Relaxed structures from a DFT study of Au on Si's site at the 90° Shockley partial in Si (Fd-3m)

They can include metastable forms and reference structures, such as a clean host or a free molecule. Learned potentials proposed many of the starting structures, and made any amorphous part.

The defect in the dipole's cell (AuSi575, net moment 1 μB), relaxed in r2SCAN:
576
Lattice="18.8602 -18.9094 0.0129 21.0645 18.9094 -0.0214 0 0 15.3992" pbc="T T T"
Si 19.644 -16.151 0.013
Si 21.832 -15.351 0.015
Si 21.74 -12.994 0.011
Si 17.303 -12.196 0.01
Si 23.925 -12.167 0.011
Si 10.554 -9.857 0.006
Si 17.267 -9.831 0.008
Si 23.897 -9.826 0.009
Si 19.491 -9.051 0.01
Si 19.519 -6.69 0.012
Si 26.12 -6.707 0.003
Si 8.258 -5.886 0.005
Si 15.071 -5.892 0.003
Si 21.747 -5.905 0.012
Si 28.335 -5.948 0.023
Si 28.367 -3.606 0.029
Si 15.167 -3.526 0.004
Si 21.85 -3.545 0.014
Si 3.676 -2.761 0.016
Si 17.441 -2.753 0.007
Si 24.087 -2.76 0.009
Si 17.741 -0.403 0.016
Si 1.081 0.395 0.027
Si 19.981 0.399 0.001
Si 20.268 2.748 0.01
Si 7.343 2.788 0
Si 13.748 2.896 0.018
Si 29.387 3.42 0.036
Si 22.522 3.538 0.012
Si 15.957 3.61 0.01
Si 29.382 5.824 0.006
Si 16.017 5.947 0.013
Si 22.624 5.897 0.006
Si 18.228 6.715 0.006
Si 24.872 6.666 0.009
Si 24.897 9.036 0.002
Si 11.643 9.065 -0.004
Si 18.246 9.062 0.008
Si 13.843 9.842 0.031
Si 27.131 9.821 0.009
Si 20.455 9.85 -0.001
Si 20.417 12.207 -0.004
Si 27.103 12.199 -0.003
Si 16.005 12.961 -0.006
Si 22.628 12.992 -0.007
Si 22.531 15.352 -0.01
Si 18.085 16.139 -0.01
Si 3.346 -0.401 0.078
Si 7.629 0.425 0.069
Si 13.811 12.18 0.067
Si 30.544 -2.775 0.151
Si 13.35 0.615 0.264
Si 31.047 -0.464 0.515
Si 11.136 0.616 1.254
Si 33.248 -0.559 1.654
Si 11.718 -3.424 1.804
Si 10.582 2.868 1.76
Si 16.326 -16.142 1.933
Si 18.528 -15.346 1.938
Si 18.424 -12.99 1.934
Si 25.027 -12.962 1.923
Si 13.925 -12.226 1.929
Si 20.631 -12.204 1.934
Si 13.906 -9.842 1.923
Si 20.593 -9.849 1.933
Si 27.187 -9.82 1.911
Si 16.143 -9.05 1.936
Si 22.801 -9.056 1.936
Si 29.404 -9.093 1.932
Si 9.434 -9.044 1.935
Si 29.394 -6.771 1.941
Si 16.17 -6.677 1.939
Si 22.82 -6.71 1.937
Si 9.435 -6.639 1.925
Si 18.416 -5.903 1.938
Si 25.034 -5.941 1.933
Si 11.686 -5.823 1.865
Si 25.1 -3.599 1.94
Si 4.831 -3.539 1.944
Si 18.517 -3.54 1.943
Si 20.767 -2.752 1.935
Si 33.696 -2.849 1.924
Si 14.056 -2.699 1.908
Si 27.663 -0.572 1.948
Si 21.048 -0.401 1.918
Si 23.322 0.382 1.872
Si 37.699 0.405 1.91
Si 23.636 2.73 1.922
Si 4.078 2.758 1.93
Si 16.971 2.759 1.939
Si 19.199 3.548 1.936
Si 25.939 3.466 1.92
Si 32.812 3.456 1.905
Si 6.23 3.605 1.903
Si 12.715 3.731 1.923
Si 26.002 5.847 1.92
Si 19.3 5.904 1.931
Si 32.757 5.851 1.907
Si 12.737 6.039 1.933
Si 28.265 6.61 1.947
Si 14.95 6.747 1.937
Si 21.526 6.695 1.929
Si 8.345 6.766 1.864
Si 28.273 9.017 1.93
Si 14.95 9.076 1.948
Si 21.556 9.056 1.926
Si 23.783 9.84 1.923
Si 17.149 9.857 1.93
Si 17.107 12.202 1.927
Si 23.754 12.206 1.92
Si 19.302 12.993 1.921
Si 25.978 13.003 1.921
Si 19.199 15.344 1.912
Si 21.388 16.142 1.911
Si 21.073 18.502 1.921
Si 31.569 -5.958 2.019
Si 27.319 -2.879 1.972
Si 7.054 -2.709 1.952
Si 14.531 -0.371 2.01
Si 4.479 0.411 1.997
Si 16.748 0.405 1.963
Si 30.549 2.648 1.961
Si 31.514 -3.617 2.094
Si 6.792 -0.342 2.104
Au 29.89 0.325 2.432
Si 11.235 -0.342 3.462
Si 34.224 0.349 3.668
Si 9.472 3.682 3.696
Si 26.088 -9.077 3.845
Si 12.779 -9.03 3.842
Si 12.792 -6.63 3.821
Si 8.308 -3.391 3.85
Si 10.657 -2.649 3.751
Si 24.296 -0.419 3.826
Si 36.544 -0.41 3.774
Si 26.535 0.316 3.796
Si 1.099 0.402 3.84
Si 33.998 2.719 3.821
Si 13.689 2.784 3.829
Si 22.533 3.534 3.845
Si 36.221 3.537 3.832
Si 22.635 5.899 3.846
Si 9.453 6.007 3.766
Si 31.616 6.631 3.843
Si 24.885 6.671 3.839
Si 18.235 9.044 3.85
Si 24.914 9.049 3.841
Si 20.445 9.839 3.85
Si 27.154 9.849 3.846
Si 20.408 12.196 3.845
Si 27.146 12.244 3.84
Si 22.617 12.982 3.842
Si 22.513 15.339 3.835
Si 18.089 16.153 3.83
Si 19.649 -16.148 3.863
Si 21.835 -15.346 3.866
Si 15.071 -13.005 3.853
Si 21.735 -12.996 3.86
Si 17.294 -12.212 3.858
Si 23.928 -12.2 3.858
Si 10.55 -9.872 3.856
Si 23.889 -9.858 3.858
Si 17.264 -9.847 3.857
Si 19.488 -9.063 3.858
Si 26.088 -6.751 3.861
Si 19.516 -6.703 3.859
Si 28.305 -6.051 3.872
Si 15.053 -5.868 3.862
Si 21.739 -5.913 3.86
Si 8.321 -5.807 3.858
Si 28.315 -3.746 3.897
Si 21.837 -3.557 3.859
Si 34.788 -3.587 3.865
Si 15.125 -3.491 3.87
Si 3.65 -2.77 3.859
Si 24.061 -2.772 3.861
Si 17.419 -2.741 3.869
Si 3.331 -0.409 3.865
Si 17.723 -0.391 3.924
Si 13.432 0.427 3.902
Si 19.995 0.397 3.875
Si 20.278 2.748 3.857
Si 27.023 2.65 3.865
Si 7.298 2.89 3.855
Si 29.382 3.33 3.924
Si 15.905 3.558 3.859
Si 29.379 5.774 3.883
Si 15.994 5.912 3.86
Si 18.21 6.693 3.853
Si 11.645 6.774 3.854
Si 11.638 9.094 3.862
Si 13.849 9.836 3.874
Si 13.824 12.165 3.901
Si 16.005 12.975 3.856
Si 30.425 -2.822 4.063
Si 7.706 0.6 4.12
Si 29.772 -0.601 4.68
Si 9.909 0.607 5.123
Si 27.605 -0.653 5.62
Si 10.45 2.85 5.628
Si 11.708 -3.434 5.737
Si 33.382 -0.428 5.704
Si 37.686 0.394 5.694
Si 8.358 6.743 5.717
Si 21.094 18.508 5.735
Si 16.305 -16.154 5.78
Si 18.512 -15.359 5.788
Si 18.415 -13.001 5.786
Si 25.025 -12.95 5.796
Si 13.943 -12.205 5.777
Si 20.623 -12.214 5.787
Si 20.583 -9.86 5.786
Si 13.916 -9.829 5.766
Si 27.194 -9.835 5.765
Si 9.43 -9.052 5.781
Si 22.79 -9.072 5.783
Si 29.4 -9.073 5.801
Si 16.151 -9.047 5.779
Si 29.396 -6.753 5.814
Si 16.178 -6.68 5.777
Si 22.803 -6.729 5.788
Si 9.432 -6.649 5.78
Si 25.01 -5.966 5.785
Si 31.595 -5.996 5.847
Si 18.422 -5.906 5.782
Si 11.679 -5.832 5.759
Si 4.815 -3.556 5.774
Si 25.053 -3.637 5.795
Si 18.526 -3.546 5.782
Si 27.253 -2.935 5.799
Si 20.774 -2.753 5.785
Si 33.689 -2.787 5.783
Si 7.024 -2.712 5.766
Si 14.015 -2.694 5.818
Si 21.062 -0.404 5.793
Si 4.319 0.403 5.816
Si 16.59 0.411 5.848
Si 23.301 0.396 5.774
Si 23.613 2.743 5.776
Si 4.082 2.768 5.779
Si 16.958 2.754 5.787
Si 19.195 3.541 5.778
Si 25.897 3.503 5.764
Si 32.86 3.51 5.777
Si 6.239 3.625 5.799
Si 12.663 3.585 5.755
Si 12.706 5.93 5.764
Si 19.298 5.9 5.777
Si 25.984 5.872 5.77
Si 32.788 5.882 5.766
Si 28.243 6.634 5.783
Si 14.916 6.705 5.783
Si 21.528 6.686 5.772
Si 14.932 9.047 5.795
Si 21.556 9.047 5.771
Si 28.264 9.029 5.771
Si 17.141 9.826 5.774
Si 23.783 9.827 5.767
Si 17.11 12.17 5.766
Si 23.749 12.193 5.763
Si 19.299 12.99 5.767
Si 25.97 12.988 5.763
Si 19.202 15.347 5.757
Si 21.394 16.144 5.76
Si 31.565 -3.673 5.901
Si 6.527 -0.377 5.878
Si 14.267 -0.332 5.948
Si 30.644 2.667 5.883
Si 31.207 0.364 6.218
Si 9.815 -0.374 7.309
Si 10.405 -2.682 7.594
Si 26.716 0.326 7.59
Si 34.503 0.366 7.589
Si 9.468 3.672 7.588
Si 9.445 5.994 7.643
Si 19.646 -16.152 7.712
Si 21.833 -15.352 7.715
Si 15.074 -12.996 7.707
Si 21.741 -12.995 7.711
Si 17.295 -12.203 7.712
Si 23.925 -12.167 7.712
Si 10.549 -9.867 7.709
Si 17.262 -9.838 7.71
Si 23.898 -9.826 7.71
Si 12.784 -9.052 7.692
Si 19.486 -9.055 7.711
Si 26.106 -9.045 7.69
Si 12.812 -6.666 7.671
Si 19.513 -6.694 7.713
Si 26.123 -6.707 7.707
Si 8.257 -5.886 7.703
Si 15.068 -5.895 7.704
Si 21.74 -5.907 7.713
Si 28.337 -5.941 7.732
Si 28.378 -3.598 7.744
Si 34.8 -3.628 7.681
Si 8.182 -3.512 7.694
Si 15.165 -3.528 7.704
Si 21.838 -3.548 7.718
Si 3.675 -2.763 7.713
Si 17.438 -2.754 7.707
Si 24.068 -2.761 7.714
Si 17.74 -0.404 7.716
Si 24.414 -0.415 7.663
Si 36.716 -0.41 7.654
Si 1.083 0.394 7.719
Si 19.979 0.399 7.7
Si 20.267 2.748 7.707
Si 27.021 2.684 7.671
Si 34.02 2.705 7.701
Si 7.343 2.787 7.699
Si 13.75 2.896 7.717
Si 29.333 3.427 7.729
Si 22.521 3.538 7.703
Si 36.228 3.548 7.696
Si 15.958 3.612 7.709
Si 29.362 5.822 7.71
Si 16.017 5.949 7.71
Si 22.624 5.897 7.701
Si 31.61 6.641 7.689
Si 11.649 6.736 7.686
Si 18.229 6.715 7.703
Si 24.871 6.665 7.699
Si 24.896 9.035 7.696
Si 11.645 9.057 7.696
Si 18.246 9.062 7.703
Si 13.848 9.828 7.727
Si 20.456 9.849 7.697
Si 27.131 9.817 7.699
Si 20.417 12.205 7.692
Si 27.103 12.195 7.691
Si 16.015 12.946 7.688
Si 22.628 12.99 7.69
Si 22.53 15.349 7.686
Si 18.098 16.136 7.685
Si 3.348 -0.403 7.773
Si 7.629 0.424 7.769
Si 13.823 12.16 7.758
Si 30.589 -2.848 7.861
Si 13.353 0.614 7.964
Si 31.146 -0.611 8.389
Si 11.138 0.615 8.953
Si 33.349 -0.604 9.37
Si 11.718 -3.422 9.503
Si 10.583 2.866 9.46
Si 16.332 -16.145 9.63
Si 18.532 -15.345 9.636
Si 18.427 -12.989 9.633
Si 25.027 -12.965 9.622
Si 13.899 -12.254 9.629
Si 20.634 -12.2 9.634
Si 13.893 -9.861 9.623
Si 20.598 -9.844 9.632
Si 27.187 -9.826 9.61
Si 16.132 -9.062 9.635
Si 29.405 -9.102 9.63
Si 9.431 -9.04 9.634
Si 22.805 -9.046 9.636
Si 29.399 -6.784 9.639
Si 16.164 -6.685 9.64
Si 22.83 -6.696 9.636
Si 9.434 -6.636 9.624
Si 18.409 -5.907 9.639
Si 25.045 -5.916 9.631
Si 11.685 -5.821 9.564
Si 25.13 -3.565 9.635
Si 4.829 -3.541 9.642
Si 18.51 -3.543 9.644
Si 33.744 -2.897 9.628
Si 20.759 -2.753 9.638
Si 14.056 -2.698 9.608
Si 21.035 -0.4 9.627
Si 27.594 -0.439 9.604
Si 23.301 0.389 9.586
Si 37.717 0.404 9.599
Si 23.622 2.737 9.624
Si 4.079 2.756 9.629
Si 16.973 2.762 9.639
Si 32.736 3.384 9.616
Si 19.203 3.548 9.637
Si 25.917 3.486 9.619
Si 6.23 3.603 9.603
Si 12.717 3.729 9.623
Si 32.724 5.8 9.609
Si 19.301 5.905 9.631
Si 25.991 5.863 9.621
Si 12.739 6.036 9.633
Si 28.251 6.632 9.645
Si 14.952 6.745 9.638
Si 21.529 6.694 9.628
Si 8.344 6.762 9.564
Si 28.267 9.029 9.628
Si 21.556 9.055 9.625
Si 23.784 9.836 9.622
Si 17.153 9.852 9.63
Si 17.113 12.194 9.627
Si 23.753 12.203 9.619
Si 19.306 12.989 9.62
Si 25.977 13 9.618
Si 19.205 15.339 9.61
Si 21.392 16.14 9.61
Si 21.084 18.5 9.615
Si 31.589 -6.012 9.722
Si 27.347 -2.796 9.666
Si 7.052 -2.71 9.652
Si 14.534 -0.37 9.712
Si 4.475 0.409 9.697
Si 16.753 0.406 9.666
Si 30.384 2.645 9.712
Si 14.952 9.074 9.65
Si 31.57 -3.689 9.786
Si 6.789 -0.343 9.804
Si 29.788 0.343 10.008
Si 11.236 -0.341 11.161
Si 34.289 0.348 11.359
Si 9.472 3.68 11.395
Si 15.072 -13.006 11.548
Si 26.089 -9.075 11.541
Si 12.778 -9.027 11.539
Si 12.792 -6.628 11.52
Si 8.307 -3.39 11.549
Si 10.656 -2.648 11.451
Si 24.297 -0.408 11.538
Si 36.585 -0.412 11.473
Si 1.096 0.4 11.543
Si 26.518 0.363 11.504
Si 34.002 2.711 11.509
Si 13.69 2.785 11.529
Si 36.222 3.538 11.522
Si 9.453 6.005 11.466
Si 31.612 6.64 11.541
Si 24.884 6.672 11.549
Si 24.913 9.051 11.546
Si 27.151 9.856 11.548
Si 20.409 12.195 11.548
Si 27.144 12.248 11.541
Si 22.618 12.981 11.543
Si 22.512 15.338 11.538
Si 18.102 16.147 11.535
Si 19.653 -16.148 11.561
Si 21.838 -15.345 11.565
Si 21.737 -12.995 11.559
Si 17.295 -12.211 11.554
Si 23.929 -12.199 11.556
Si 10.549 -9.867 11.553
Si 23.89 -9.856 11.556
Si 17.265 -9.846 11.554
Si 19.489 -9.06 11.556
Si 19.519 -6.7 11.557
Si 26.089 -6.749 11.554
Si 28.304 -6.048 11.558
Si 15.053 -5.867 11.562
Si 21.743 -5.906 11.558
Si 8.32 -5.804 11.557
Si 28.323 -3.741 11.568
Si 21.843 -3.551 11.556
Si 34.81 -3.609 11.579
Si 15.125 -3.49 11.57
Si 3.65 -2.772 11.56
Si 24.068 -2.762 11.554
Si 17.418 -2.739 11.57
Si 3.33 -0.411 11.567
Si 17.725 -0.39 11.63
Si 13.433 0.427 11.602
Si 19.999 0.398 11.587
Si 20.28 2.75 11.562
Si 26.993 2.693 11.578
Si 7.298 2.889 11.554
Si 22.535 3.536 11.555
Si 15.907 3.559 11.56
Si 29.358 5.831 11.597
Si 15.995 5.912 11.563
Si 22.634 5.9 11.551
Si 18.212 6.693 11.555
Si 11.646 6.77 11.554
Si 18.236 9.044 11.554
Si 11.64 9.089 11.562
Si 13.854 9.826 11.584
Si 20.446 9.838 11.552
Si 13.834 12.151 11.617
Si 16.015 12.959 11.563
Si 30.456 -2.874 11.715
Si 29.325 3.438 11.651
Si 7.704 0.598 11.82
Si 29.894 -0.624 12.193
Si 9.908 0.606 12.823
Si 27.706 -0.626 13.246
Si 10.449 2.85 13.328
Si 11.708 -3.432 13.436
Si 33.439 -0.417 13.379
Si 37.687 0.396 13.409
Si 8.359 6.744 13.415
Si 21.095 18.508 13.444
Si 16.312 -16.151 13.472
Si 18.518 -15.356 13.482
Si 18.419 -12.997 13.483
Si 25.025 -12.949 13.495
Si 13.951 -12.196 13.472
Si 20.626 -12.209 13.485
Si 20.588 -9.854 13.484
Si 13.92 -9.822 13.462
Si 27.195 -9.832 13.462
Si 22.796 -9.064 13.48
Si 29.401 -9.07 13.496
Si 9.431 -9.045 13.48
Si 16.155 -9.043 13.477
Si 16.181 -6.676 13.476
Si 22.813 -6.718 13.484
Si 29.396 -6.749 13.503
Si 9.433 -6.644 13.479
Si 18.425 -5.903 13.481
Si 25.023 -5.95 13.478
Si 11.68 -5.829 13.458
Si 4.815 -3.556 13.476
Si 25.08 -3.615 13.481
Si 18.531 -3.544 13.482
Si 27.288 -2.907 13.47
Si 20.781 -2.751 13.485
Si 33.687 -2.783 13.476
Si 7.024 -2.712 13.467
Si 14.015 -2.692 13.518
Si 21.079 -0.402 13.504
Si 4.317 0.403 13.518
Si 16.588 0.412 13.55
Si 23.328 0.395 13.496
Si 23.62 2.745 13.491
Si 30.65 2.71 13.538
Si 4.082 2.769 13.479
Si 16.959 2.754 13.488
Si 19.195 3.542 13.482
Si 25.903 3.504 13.501
Si 32.875 3.526 13.461
Si 6.239 3.626 13.498
Si 12.662 3.585 13.456
Si 12.706 5.93 13.465
Si 19.299 5.901 13.48
Si 25.986 5.876 13.485
Si 32.796 5.895 13.458
Si 14.916 6.704 13.488
Si 21.528 6.687 13.476
Si 28.238 6.66 13.501
Si 14.933 9.046 13.506
Si 21.556 9.048 13.474
Si 28.261 9.047 13.48
Si 17.141 9.825 13.481
Si 23.783 9.828 13.472
Si 17.111 12.169 13.479
Si 23.749 12.194 13.466
Si 19.299 12.991 13.472
Si 25.97 12.989 13.466
Si 19.204 15.348 13.467
Si 21.395 16.144 13.465
Si 31.591 -5.979 13.551
Si 31.552 -3.649 13.609
Si 6.526 -0.377 13.58
Si 14.266 -0.331 13.648
Si 31.263 0.408 13.745
Si 9.814 -0.374 15.008
Si 10.406 -2.682 15.294
Si 26.853 0.289 15.304
Si 34.481 0.386 15.304
Si 9.467 3.675 15.287
Si 9.444 5.998 15.343
Si 15.083 -12.984 15.403
Si 12.79 -9.045 15.39
Si 26.105 -9.045 15.387
Si 12.815 -6.661 15.369
Si 34.778 -3.609 15.39
Si 8.183 -3.512 15.394
Si 24.488 -0.422 15.37
Si 36.698 -0.407 15.366
Si 27.073 2.662 15.388
Si 34.041 2.735 15.385
Si 36.248 3.561 15.384
Si 11.648 6.742 15.385
Si 31.624 6.654 15.384
